Relaxed crystal structures

Tl2HfF6 (P-3m1), relaxed in r2SCAN0:
{"group": "P-3m1", "cell": {"a": 6.124, "c": 4.809}, "sites": [["Tl", "2d", "1/3", "2/3", 0.3405], ["Hf", "1a", 0, 0, 0], ["F", "6i", 0.1563, 0.8437, 0.7683]]}

Li2HfF6 (P-31m), relaxed in r2SCAN0:
{"group": "P-31m", "cell": {"a": 4.911, "c": 4.604}, "sites": [["Li", "2d", "1/3", "2/3", 0.5], ["Hf", "1a", 0, 0, 0], ["F", "6k", 0.3297, 0, 0.2563]]}

K2ThF6 (P-62m), relaxed in r2SCAN0:
{"group": "P-62m", "cell": {"a": 6.535, "c": 3.806}, "sites": [["K", "2d", "1/3", "2/3", 0.5], ["Th", "1a", 0, 0, 0], ["F", "3f", 0.6509, 0, 0], ["F", "3g", 0.229, 0, 0.5]]}

Na2ThF6 (P321), relaxed in r2SCAN0:
{"group": "P321", "cell": {"a": 5.915, "c": 3.824}, "sites": [["Na", "2d", "1/3", "2/3", 0.5889], ["Th", "1a", 0, 0, 0], ["F", "3e", 0.6178, 0, 0], ["F", "3f", 0.2529, 0, 0.5]]}

Li2SiF6 (P312), relaxed in r2SCAN0:
{"group": "P312", "cell": {"a": 4.761, "c": 4.36}, "sites": [["Si", "1a", 0, 0, 0], ["Li", "1c", "1/3", "2/3", 0], ["Li", "1f", "2/3", "1/3", 0.5], ["F", "6l", 0.2897, -0.0018, 0.2195]]}

K2SiF6 (Fm-3m), relaxed in r2SCAN0:
{"group": "Fm-3m", "cell": {"a": 8.012}, "sites": [["K", "8c", 0.25, 0.25, 0.25], ["Si", "4a", 0, 0, 0], ["F", "24e", 0.2098, 0, 0]]}

Mg2BeF6 (P312), relaxed in r2SCAN0:
{"group": "P312", "cell": {"a": 4.733, "c": 4.334}, "sites": [["Be", "1a", 0, 0, 0], ["Mg", "1c", "1/3", "2/3", 0], ["Mg", "1f", "2/3", "1/3", 0.5], ["F", "6l", 0.3077, 0.0041, 0.2297]]}
